Relaxed structures: Im-3m Ta(110) on I-42d AgAlSe2(110)

6 cells of Ta(110) on 1 of AgAlSe2(110), with [001] along [1-11]; the film is strained by +4.5% and −4.5% in the plane and −0.1% along its normal. The learned potential PET-MAD placed the film on the substrate, for up to three pairs of terminations. DFT then relaxed up to 6 Å on each side of the interface, with the rest of the substrate held and the rest of the film rigid, and the same atoms of each slab alone.

The interface (9 Ag, 9 Al, 18 Se and 30 Ta atoms), relaxed in r2SCAN+rVV10:
66
Lattice="6.8866 0 0 -1.7005 6.6733 0 0 0 43.2" pbc="T T F"
Se 0.319 2.667 7.206
Se 2.602 5.794 7.878
Ag 6.604 0.434 8.316
Al 2.09 3.531 8.355
Ag -0.524 3.204 9.617
Se 3.682 2.456 9.743
Al 3.422 0.069 9.863
Se -0.511 5.883 10.088
Se 2.892 5.981 11.832
Ag 2.584 3.347 11.991
Al 5.172 6.665 11.993
Se 0.114 2.384 12.107
Se -0.722 5.717 13.941
Ag 3.443 0 14.095
Al -0.85 3.337 14.095
Se 3.761 2.624 14.249
Se 0.318 2.624 16.053
Ag 0 0 16.207
Al 2.593 3.337 16.207
Se 2.722 5.717 16.362
Se 3.572 2.381 18.166
Al 3.443 0 18.32
Ag -0.85 3.337 18.32
Se -0.533 5.961 18.474
Ag 2.283 3.432 20.154
Se 2.872 5.977 20.312
Al 5.164 6.659 20.428
Se -0.008 2.35 20.672
Se -0.645 5.665 22.297
Se 3.485 2.799 22.493
Al 5.781 3.339 22.57
Ag 3.539 0.123 22.658
Ag 1.34 0.041 24.668
Al 3.076 2.267 24.786
Se -0.369 2.804 24.811
Se 3.168 6.252 25.004
Ta 1.325 2.121 26.768
Ta 4.863 2.116 26.797
Ta 3.081 4.273 26.875
Ta -0.329 4.416 26.892
Ta 1.357 6.6 26.891
Ta 4.85 6.528 26.97
Ta -0.362 2.129 29.138
Ta 3.1 2.125 29.154
Ta 1.383 4.343 29.18
Ta 4.817 4.348 29.175
Ta -0.322 6.58 29.199
Ta 3.098 6.566 29.189
Ta 1.373 2.129 31.498
Ta 4.816 2.129 31.498
Ta -0.342 4.353 31.498
Ta 3.101 4.353 31.498
Ta 1.387 6.577 31.498
Ta 4.83 6.577 31.498
Ta -0.349 2.133 33.852
Ta 3.094 2.133 33.852
Ta 1.379 4.357 33.852
Ta 4.822 4.357 33.852
Ta -0.335 6.581 33.852
Ta 3.108 6.581 33.852
Ta 1.373 2.139 36.046
Ta 4.816 2.139 36.046
Ta -0.342 4.364 36.046
Ta 3.102 4.364 36.046
Ta 1.387 6.588 36.046
Ta 4.83 6.588 36.046

The slab of I-42d AgAlSe2(110) alone (9 Ag, 9 Al and 18 Se atoms), relaxed in r2SCAN+rVV10:
36
Lattice="6.8866 0 0 -1.7005 6.6733 0 0 0 32" pbc="T T F"
Se 0.319 2.667 6.998
Se 2.602 5.794 7.67
Ag 6.604 0.434 8.108
Al 2.09 3.531 8.147
Ag -0.524 3.204 9.409
Se 3.682 2.456 9.536
Al 3.422 0.069 9.655
Se -0.511 5.883 9.88
Se 2.892 5.981 11.625
Ag 2.584 3.347 11.783
Al 5.172 6.665 11.786
Se 0.114 2.384 11.9
Se -0.722 5.717 13.733
Ag 3.443 0 13.887
Al -0.85 3.337 13.887
Se 3.761 2.624 14.041
Se 0.318 2.624 15.846
Ag 0 0 16
Al 2.593 3.337 16
Se 2.722 5.717 16.154
Se 3.572 2.381 17.959
Al 3.443 0 18.113
Ag -0.85 3.337 18.113
Se -0.533 5.961 18.267
Se 2.908 5.97 20.099
Al 0.009 0.015 20.215
Ag 2.583 3.334 20.22
Se 0.108 2.395 20.374
Se -0.639 5.716 22.124
Al 5.968 3.34 22.345
Se 3.716 2.501 22.473
Ag 1.956 6.386 22.584
Ag 6.386 0.156 23.892
Al 2.281 3.771 23.863
Se 0.218 2.714 24.326
Se 2.669 5.708 25.002

The strained slab of Im-3m Ta(110) alone (30 Ta atoms), relaxed in r2SCAN+rVV10:
30
Lattice="6.8866 0 0 -1.7005 6.6733 0 0 0 22.4" pbc="T T F"
Ta 1.385 2.141 6.624
Ta 4.828 2.141 6.624
Ta -0.33 4.366 6.624
Ta 3.114 4.366 6.624
Ta 1.399 6.59 6.624
Ta 4.843 6.59 6.624
Ta -0.337 2.141 8.866
Ta 3.106 2.141 8.866
Ta 1.392 4.365 8.866
Ta 4.835 4.366 8.866
Ta -0.323 6.59 8.866
Ta 3.12 6.59 8.866
Ta 1.385 2.142 11.198
Ta 4.828 2.142 11.198
Ta -0.33 4.367 11.198
Ta 3.114 4.367 11.198
Ta 1.399 6.591 11.198
Ta 4.842 6.591 11.198
Ta -0.337 2.146 13.552
Ta 3.106 2.146 13.552
Ta 1.391 4.37 13.552
Ta 4.835 4.37 13.552
Ta -0.323 6.595 13.552
Ta 3.12 6.595 13.552
Ta 1.385 2.153 15.746
Ta 4.828 2.153 15.746
Ta -0.33 4.377 15.746
Ta 3.114 4.377 15.746
Ta 1.399 6.602 15.746
Ta 4.842 6.602 15.746
